Relaxed structures from a DFT study of one K atom on free-standing monolayer 1H-MoS2 with Nb in place of one Mo

They can include metastable forms and reference structures, such as a clean host or a free molecule. Learned potentials proposed many of the starting structures, and made any amorphous part.

A slab (KMo26NbS54), relaxed in r2SCAN+rVV10:
82
Lattice="14.2758 8.2421 0 -14.2758 8.2421 0 0 0 17" pbc="T T F"
S -3.177 1.833 5.725
S 3.174 1.833 5.726
S -0.001 1.874 5.708
S -7.927 4.575 5.716
S -4.759 4.578 5.718
S -1.592 4.592 5.716
S 1.59 4.592 5.717
S 4.756 4.578 5.719
S 7.925 4.576 5.718
S -12.654 7.305 5.708
S -9.505 7.324 5.718
S -6.342 7.324 5.716
S -3.174 7.331 5.714
S -0.002 7.332 5.716
S 3.172 7.331 5.715
S 6.34 7.323 5.715
S 9.503 7.323 5.718
S 12.652 7.305 5.709
S -7.934 10.072 5.72
S -4.765 10.071 5.716
S -1.589 10.075 5.718
S 1.586 10.075 5.718
S 4.763 10.071 5.715
S 7.932 10.072 5.719
S -3.183 12.81 5.718
S -0.002 12.817 5.725
S 3.181 12.81 5.717
Nb -0.001 0 7.277
Mo -4.762 2.749 7.278
Mo 4.76 2.749 7.28
Mo -1.602 2.771 7.277
Mo 1.599 2.771 7.278
Mo -9.51 5.489 7.275
Mo -6.343 5.494 7.274
Mo -3.176 5.505 7.274
Mo -0.001 5.505 7.274
Mo 3.173 5.505 7.274
Mo 6.341 5.494 7.275
Mo 9.508 5.489 7.276
Mo -11.078 8.243 7.279
Mo -7.923 8.239 7.275
Mo -4.76 8.241 7.273
Mo -1.589 8.245 7.273
Mo 1.586 8.245 7.273
Mo 4.758 8.242 7.273
Mo 7.92 8.238 7.275
Mo 11.075 8.243 7.279
Mo -6.349 10.987 7.275
Mo -3.182 10.982 7.275
Mo -0.001 10.985 7.278
Mo 3.179 10.982 7.274
Mo 6.347 10.987 7.274
Mo -1.601 13.712 7.279
Mo 1.598 13.713 7.278
S -3.179 1.835 8.832
S 3.176 1.835 8.832
S -0.002 1.891 8.848
S -7.926 4.575 8.831
S -4.759 4.583 8.831
S -1.593 4.598 8.832
S 1.591 4.599 8.832
S 4.757 4.583 8.832
S 7.924 4.575 8.832
S -9.499 7.321 8.833
S -6.341 7.323 8.831
S -3.174 7.332 8.831
S -0.001 7.333 8.83
S 3.172 7.333 8.831
S 6.338 7.324 8.832
S 9.497 7.321 8.834
S 12.639 7.298 8.849
S -7.93 10.071 8.833
S -4.765 10.069 8.832
S -1.591 10.072 8.831
S 1.589 10.072 8.831
S 4.763 10.069 8.831
S 7.927 10.072 8.832
S -3.187 12.806 8.834
S -0.001 12.814 8.832
S 3.185 12.806 8.832
S 1.634 15.538 8.848
K 0.007 0.006 11.292

A slab (KMo26NbS54), relaxed in r2SCAN+rVV10:
82
Lattice="14.2758 8.2421 0 -14.2758 8.2421 0 0 0 17" pbc="T T F"
S -3.176 1.833 5.722
S 3.173 1.833 5.723
S -0.001 1.872 5.702
S -7.926 4.575 5.716
S -4.757 4.578 5.716
S -1.589 4.589 5.717
S 1.587 4.589 5.717
S 4.754 4.579 5.717
S 7.923 4.576 5.717
S -12.652 7.307 5.706
S -9.502 7.323 5.716
S -6.339 7.323 5.715
S -3.172 7.329 5.715
S -0.002 7.33 5.718
S 3.169 7.329 5.716
S 6.336 7.323 5.715
S 9.499 7.322 5.716
S 12.649 7.306 5.706
S -7.932 10.071 5.717
S -4.764 10.071 5.717
S -1.589 10.073 5.719
S 1.586 10.073 5.719
S 4.76 10.071 5.717
S 7.93 10.071 5.717
S -3.185 12.812 5.719
S -0.002 12.818 5.73
S 3.182 12.812 5.72
Nb -0.001 0.005 7.275
Mo -4.762 2.748 7.275
Mo 4.76 2.749 7.275
Mo -1.597 2.765 7.277
Mo 1.594 2.766 7.277
Mo -9.507 5.49 7.275
Mo -6.341 5.493 7.273
Mo -3.174 5.502 7.274
Mo -0.001 5.502 7.275
Mo 3.171 5.502 7.274
Mo 6.338 5.493 7.274
Mo 9.504 5.49 7.276
Mo -11.075 8.244 7.276
Mo -7.921 8.238 7.274
Mo -4.758 8.24 7.273
Mo -1.589 8.242 7.275
Mo 1.585 8.243 7.276
Mo 4.756 8.24 7.274
Mo 7.918 8.238 7.274
Mo 11.071 8.244 7.276
Mo -6.349 10.987 7.274
Mo -3.181 10.982 7.276
Mo -0.002 10.978 7.278
Mo 3.178 10.982 7.277
Mo 6.346 10.987 7.274
Mo -1.606 13.718 7.278
Mo 1.603 13.719 7.278
S -3.18 1.837 8.829
S 3.177 1.837 8.828
S -7.923 4.575 8.831
S -4.758 4.58 8.83
S -1.591 4.592 8.833
S 1.588 4.592 8.833
S 4.755 4.58 8.83
S 7.92 4.575 8.832
S -12.639 7.313 8.846
S -9.496 7.323 8.832
S -6.339 7.322 8.83
S -3.174 7.328 8.832
S -0.002 7.329 8.832
S 3.171 7.328 8.832
S 6.336 7.323 8.832
S 9.493 7.323 8.833
S 12.636 7.314 8.845
S -7.931 10.071 8.83
S -4.766 10.068 8.832
S -1.592 10.068 8.833
S 1.589 10.068 8.833
S 4.763 10.069 8.831
S 7.928 10.071 8.83
S -3.19 12.808 8.835
S -0.001 12.807 8.824
S 3.188 12.809 8.834
S -0.001 1.875 8.855
K -0.007 14.716 11.298

A slab (KMo26NbS54), relaxed in r2SCAN+rVV10:
82
Lattice="14.2758 8.2421 0 -14.2758 8.2421 0 0 0 17" pbc="T T F"
K -0.001 14.734 5.699
S -0.001 1.875 8.147
S -3.181 1.837 8.174
S 3.178 1.837 8.174
S -7.923 4.576 8.172
S -4.758 4.58 8.173
S -1.591 4.591 8.169
S 1.589 4.591 8.169
S 4.756 4.58 8.173
S 7.921 4.576 8.172
S -12.637 7.314 8.157
S -9.495 7.324 8.171
S -6.338 7.323 8.172
S -3.173 7.328 8.171
S -0.001 7.328 8.17
S 3.171 7.328 8.171
S 6.336 7.323 8.172
S 9.493 7.324 8.171
S 12.635 7.314 8.157
S -7.929 10.072 8.173
S -4.765 10.069 8.171
S -1.591 10.068 8.17
S 1.589 10.068 8.17
S 4.763 10.069 8.171
S 7.927 10.072 8.173
S -3.19 12.809 8.168
S -0.001 12.807 8.178
S 3.188 12.809 8.168
Nb -0.001 0.005 9.727
Mo -4.763 2.749 9.728
Mo 4.761 2.749 9.728
Mo -1.596 2.765 9.725
Mo 1.594 2.765 9.725
Mo -9.507 5.491 9.727
Mo -6.341 5.494 9.729
Mo -3.173 5.501 9.728
Mo -0.001 5.501 9.727
Mo 3.171 5.502 9.728
Mo 6.339 5.494 9.729
Mo 9.505 5.491 9.727
Mo -11.073 8.245 9.727
Mo -7.919 8.239 9.729
Mo -4.757 8.241 9.729
Mo -1.588 8.242 9.727
Mo 1.586 8.242 9.727
Mo 4.755 8.241 9.729
Mo 7.917 8.239 9.729
Mo 11.071 8.245 9.727
Mo -6.347 10.987 9.729
Mo -3.18 10.983 9.726
Mo -0.001 10.979 9.724
Mo 3.178 10.983 9.726
Mo 6.345 10.987 9.729
Mo -1.605 13.718 9.724
Mo 1.603 13.718 9.725
S -3.176 1.834 11.281
S 3.174 1.834 11.28
S -0.001 1.871 11.301
S -7.926 4.576 11.286
S -4.757 4.579 11.286
S -1.589 4.588 11.285
S 1.587 4.588 11.285
S 4.755 4.579 11.286
S 7.924 4.576 11.286
S -12.651 7.307 11.297
S -9.501 7.324 11.287
S -6.338 7.324 11.288
S -3.171 7.329 11.287
S -0.001 7.329 11.285
S 3.169 7.329 11.287
S 6.336 7.323 11.288
S 9.499 7.324 11.287
S 12.649 7.307 11.297
S -7.931 10.072 11.286
S -4.762 10.071 11.286
S -1.588 10.072 11.283
S 1.586 10.072 11.283
S 4.76 10.071 11.286
S 7.928 10.072 11.286
S -3.184 12.812 11.283
S -0.001 12.818 11.272
S 3.182 12.812 11.284
